Relaxed structures: P212121 BeO2H2(011) on Fm-3m BaO(100)

2 cells of BeO2H2(011) on 5 of BaO(100), with [100] along [01-3]; the film is strained by +4.8% and −1.6% in the plane and −0.5% along its normal. The learned potential PET-MAD placed the film on the substrate, for up to three pairs of terminations. DFT then relaxed up to 6 Å on each side of the interface, with the rest of the substrate held and the rest of the film rigid, and the same atoms of each slab alone.

The interface (35 Ba, 32 Be, 64 H and 99 O atoms), relaxed in r2SCAN+rVV10:
230
Lattice="3.9007 7.8013 0 -7.8013 3.9007 0 0 0 48" pbc="T T F"
Ba -3.901 3.9 7.396
Ba 0 3.9 7.396
Ba -3.901 7.8 7.396
Ba -0.001 7.8 7.396
Ba 3.9 7.8 7.396
O -1.955 1.942 7.534
O -5.856 5.843 7.534
O -1.955 5.843 7.534
O 1.946 5.843 7.534
O -1.955 9.743 7.534
O -0.007 0.004 10.067
Ba -1.947 1.954 10.126
O -3.908 3.905 10.067
O -0.007 3.905 10.067
Ba -5.848 5.855 10.126
Ba -1.947 5.855 10.126
Ba 1.953 5.855 10.126
O -3.908 7.806 10.067
O -0.007 7.806 10.067
Ba -1.947 9.755 10.126
Ba 0 0 12.906
O -1.95 1.95 12.906
Ba -3.901 3.901 12.906
Ba 0 3.901 12.906
O -5.851 5.851 12.906
O -1.95 5.851 12.906
O 1.95 5.851 12.906
Ba -3.901 7.801 12.906
Ba 0 7.801 12.906
O -1.95 9.752 12.906
O 0 0 15.664
Ba -1.95 1.95 15.664
O -3.901 3.901 15.664
O 0 3.901 15.664
Ba -5.851 5.851 15.664
Ba -1.95 5.851 15.664
Ba 1.95 5.851 15.664
O -3.901 7.801 15.664
O 0 7.801 15.664
Ba -1.95 9.752 15.664
Ba 0 0 18.422
O -1.95 1.95 18.422
Ba -3.901 3.901 18.422
Ba 0 3.901 18.422
O -5.851 5.851 18.422
O -1.95 5.851 18.422
O 1.95 5.851 18.422
Ba -3.901 7.801 18.422
Ba 0 7.801 18.422
O -1.95 9.752 18.422
O -3.887 3.906 21.135
Ba -5.871 5.809 21.105
Ba -1.921 9.769 21.135
Ba -1.936 1.965 21.219
O -0.031 3.898 21.233
Ba -1.962 5.824 21.222
Ba 1.908 5.842 21.187
O -3.895 7.761 21.286
O -0.034 7.776 21.309
O -3.917 11.649 21.262
O -6.056 5.763 23.627
O -1.831 9.745 23.697
O -1.886 1.869 23.818
O 1.871 5.798 23.793
O -1.919 5.856 23.975
Ba -4.01 7.877 23.966
Ba 0.13 7.804 24.073
Ba 3.76 7.771 24.094
Ba 0.018 3.87 24.194
Ba -3.752 3.768 24.305
H -5.621 5.76 24.508
H -2.071 9.719 24.652
H -2.031 6.141 24.92
O -4.694 5.955 25.793
O -2.985 9.548 26.049
H -5.588 6.183 26.16
H -2.767 8.584 26.228
O -2.347 6.996 26.51
H -4.372 10.178 26.503
O -4.359 2.834 26.564
O 0.773 2.931 26.721
O -1.81 3.703 26.847
O 2.754 6.97 26.769
H -1.584 4.642 26.916
Be -3.738 6.413 27.02
O 0.218 7.696 27.034
H 0.383 8.655 26.952
Be -1.88 10.263 27.116
Be -0.631 2.691 27.18
Be 1.331 6.64 27.219
H -6.225 4.612 27.434
H -4.252 8.458 27.548
Be -3.385 3.558 27.56
Be -1.373 7.538 27.626
O -6.628 3.785 27.733
O -4.662 7.62 27.791
Be 1.48 3.736 27.911
O 0.95 5.327 27.907
O -1.023 1.468 28.044
O -3.609 5.126 28.039
Be 3.467 7.768 28.033
O -1.683 9.052 28.192
H 0.14 5.502 28.429
H -1.859 1.661 28.52
H -4.023 2.06 28.897
H -3.958 5.152 28.948
H -2.046 5.946 28.881
O -3.265 2.675 28.972
O -1.296 6.561 28.967
H -2.045 9.027 29.099
O 1.048 3.167 29.426
O 3.012 7.049 29.437
H 0.938 2.203 29.489
H -6.334 4.002 29.518
H 2.944 6.08 29.503
H -4.422 7.877 29.513
H -0.83 3.488 30.018
H 1.11 7.395 30.01
O -6.594 4.35 30.389
O -4.643 8.251 30.389
Be -3.07 3.293 30.465
Be -1.12 7.194 30.465
O -1.48 3.591 30.733
O -3.943 4.694 30.724
O 0.47 7.492 30.733
O -1.993 8.595 30.724
Be 1.729 3.688 30.854
Be 3.679 7.588 30.854
H -3.279 5.322 31.059
H -1.328 9.223 31.059
H -1.017 1.798 31.262
H 0.933 5.699 31.262
Be -5.425 4.83 31.425
Be -3.475 8.731 31.425
O -3.605 2.204 31.535
O -1.655 6.105 31.535
O -1.214 0.892 31.562
O 0.736 4.793 31.562
Be -0.912 4.672 31.8
Be 1.038 8.572 31.8
O -5.781 6.366 31.886
O -3.831 10.267 31.886
H -4.027 2.662 32.281
H -2.076 6.562 32.281
H -6.304 3.316 32.597
H -4.354 7.217 32.597
O -5.54 3.897 32.769
H -6.186 6.353 32.779
O -3.59 7.798 32.769
H -4.235 10.253 32.779
H -0.926 1.266 33.302
O -1.305 4.236 33.301
H 1.024 5.166 33.302
O 0.645 8.136 33.301
H -1.413 3.281 33.469
H 0.538 7.182 33.469
H -3.215 4.629 33.789
H -1.265 8.53 33.789
O -1.139 1.623 34.186
O 0.811 5.524 34.186
Be -5.417 4.467 34.263
Be -3.467 8.368 34.263
O -3.827 4.765 34.531
O -6.291 5.868 34.521
O -1.877 8.665 34.531
O -4.34 9.768 34.521
Be -0.619 4.861 34.652
Be 1.332 8.762 34.652
H -5.626 6.496 34.857
H -3.676 10.397 34.857
H -3.365 2.972 35.059
H -1.414 6.872 35.059
Be 0.029 2.103 35.223
Be 1.979 6.004 35.223
O -5.952 3.378 35.333
O -4.002 7.279 35.333
O -3.562 2.066 35.36
O -1.611 5.966 35.36
Be -3.259 5.845 35.597
Be -1.309 9.746 35.597
O -0.327 3.639 35.684
O 1.623 7.54 35.684
H -6.374 3.835 36.079
H -4.423 7.736 36.079
H -0.752 0.58 36.543
H 1.198 4.481 36.543
O -0.032 1.232 36.617
H -0.741 3.636 36.566
O 1.918 5.133 36.617
H 1.209 7.537 36.566
H -3.156 2.248 37.12
O -3.636 5.301 37.091
H -1.206 6.149 37.12
O -1.686 9.202 37.091
H -3.676 4.334 37.176
H -1.725 8.235 37.176
H -5.405 5.748 37.606
H -3.455 9.649 37.606
O -3.393 2.557 38.011
O -1.443 6.458 38.011
Be 0.184 1.939 38.078
Be 2.135 5.84 38.078
O -6.044 6.287 38.105
O -4.093 10.187 38.105
O -0.797 3.247 38.309
O 1.153 7.147 38.309
Be -2.884 5.863 38.432
Be -0.933 9.764 38.432
H -0.32 3.997 38.681
H 1.63 7.898 38.681
Be -5.297 7.359 38.921
Be -3.347 11.26 38.921
Be -2.269 3.089 39.075
O -5.721 3.195 39.077
Be -0.318 6.99 39.075
O -3.771 7.095 39.077
O -0.106 0.871 39.255
O 1.844 4.772 39.255
H -5.175 3.938 39.358
H -3.224 7.839 39.358
O -2.837 4.605 39.473
O -0.887 8.505 39.473
H -0.851 1.249 39.841
H 1.099 5.15 39.841
O -2.027 2.113 40.294
O -0.076 6.014 40.294
H -2.927 4.778 40.408
H -0.977 8.678 40.408
H -2.77 1.603 40.613
H -0.819 5.503 40.613

The strained slab of P212121 BeO2H2(011) alone (32 Be, 64 H and 64 O atoms), relaxed in r2SCAN+rVV10:
160
Lattice="3.9007 7.8013 0 -7.8013 3.9007 0 0 0 28.8" pbc="T T F"
H -4.801 5.096 6.771
H -2.847 9.001 6.767
H -4.156 2.962 7.053
H -2.205 6.862 7.053
O -4.84 5.97 7.157
O -2.887 9.874 7.155
H -6.249 6.392 7.628
H -4.297 10.291 7.63
O -4.307 2.848 7.991
O -2.356 6.748 7.992
H -1.524 4.536 8.112
H 0.428 8.435 8.114
O 0.817 2.882 8.21
O 2.769 6.782 8.211
O -1.759 3.649 8.409
Be -3.92 6.325 8.391
O 0.191 7.548 8.411
Be -1.969 10.227 8.391
Be -0.626 2.6 8.559
Be 1.326 6.5 8.56
H -6.26 4.533 8.793
H -4.311 8.432 8.792
Be -3.286 3.594 9.027
Be -1.336 7.495 9.027
O -6.606 3.708 9.16
O -4.657 7.607 9.16
O -1.013 1.361 9.384
Be 1.513 3.734 9.396
O -3.702 5.101 9.445
O 0.938 5.261 9.384
Be 3.465 7.636 9.396
O -1.751 9.003 9.445
H -1.84 1.536 9.87
H 0.111 5.437 9.87
H -4.022 2.043 10.299
H -2.071 5.944 10.298
O -3.274 2.66 10.371
H -4.041 5.124 10.358
O -1.324 6.562 10.371
H -2.09 9.027 10.358
H 0.99 2.153 10.93
O 1.072 3.12 10.854
H -6.336 3.991 10.906
H 2.94 6.055 10.93
O 3.023 7.022 10.853
H -4.385 7.892 10.906
H -0.817 3.473 11.412
H 1.134 7.374 11.412
O -6.578 4.345 11.783
O -4.628 8.245 11.783
Be -3.055 3.288 11.86
Be -1.105 7.188 11.86
O -1.465 3.586 12.128
O -3.928 4.689 12.118
O 0.486 7.486 12.128
O -1.978 8.589 12.118
Be 1.744 3.682 12.249
Be 3.694 7.583 12.249
H -3.264 5.317 12.454
H -1.313 9.218 12.454
H -1.002 1.792 12.656
H 0.948 5.693 12.656
Be -5.41 4.825 12.82
Be -3.46 8.725 12.82
O -3.59 2.199 12.93
O -1.64 6.099 12.93
O -1.199 0.887 12.956
O 0.751 4.787 12.956
Be -0.897 4.666 13.194
Be 1.053 8.567 13.194
O -5.766 6.361 13.28
O -3.816 10.261 13.28
H -4.011 2.656 13.676
H -2.061 6.557 13.676
H -6.289 3.311 13.991
H -4.338 7.211 13.991
O -5.525 3.892 14.163
H -6.17 6.347 14.173
O -3.575 7.792 14.163
H -4.22 10.248 14.173
H -0.911 1.26 14.696
O -1.29 4.23 14.696
H 1.04 5.16 14.696
O 0.66 8.131 14.696
H -1.397 3.275 14.863
H 0.553 7.176 14.863
H -3.2 4.623 15.183
H -1.25 8.524 15.183
O -1.124 1.618 15.581
O 0.826 5.519 15.581
Be -5.402 4.461 15.657
Be -3.452 8.362 15.657
O -3.812 4.759 15.926
O -6.276 5.862 15.916
O -1.862 8.66 15.926
O -4.325 9.763 15.916
Be -0.603 4.856 16.046
Be 1.347 8.756 16.046
H -5.611 6.491 16.251
H -3.661 10.391 16.251
H -3.349 2.966 16.454
H -1.399 6.867 16.454
Be 0.044 2.098 16.617
Be 1.994 5.998 16.617
O -5.937 3.372 16.728
O -3.987 7.273 16.728
O -3.546 2.06 16.754
O -1.596 5.961 16.754
Be -3.244 5.84 16.992
Be -1.294 9.741 16.992
O -0.312 3.634 17.078
O 1.638 7.534 17.078
H -6.359 3.83 17.473
H -4.408 7.73 17.473
H -0.737 0.575 17.938
H 1.214 4.475 17.938
O -0.017 1.227 18.012
H -0.726 3.631 17.96
O 1.933 5.127 18.012
H 1.224 7.531 17.96
H -3.141 2.242 18.515
O -3.621 5.296 18.486
H -1.191 6.143 18.515
O -1.671 9.197 18.486
H -3.661 4.329 18.57
H -1.71 8.229 18.57
H -5.39 5.743 19.001
H -3.44 9.644 19.001
O -3.378 2.552 19.406
O -1.428 6.452 19.406
Be 0.2 1.933 19.472
Be 2.15 5.834 19.472
O -6.029 6.281 19.499
O -4.078 10.182 19.499
O -0.782 3.241 19.703
O 1.168 7.142 19.703
Be -2.869 5.857 19.826
Be -0.918 9.758 19.826
H -0.305 3.992 20.076
H 1.645 7.892 20.076
Be -5.282 7.353 20.315
Be -3.332 11.254 20.315
Be -2.254 3.083 20.469
O -5.706 3.189 20.472
Be -0.303 6.984 20.469
O -3.756 7.09 20.472
O -0.091 0.866 20.649
O 1.859 4.766 20.649
H -5.16 3.933 20.753
H -3.209 7.834 20.753
O -2.822 4.599 20.867
O -0.872 8.5 20.867
H -0.836 1.244 21.235
H 1.115 5.144 21.235
O -2.011 2.107 21.689
O -0.061 6.008 21.689
H -2.912 4.772 21.803
H -0.962 8.673 21.803
H -2.755 1.597 22.008
H -0.804 5.498 22.008
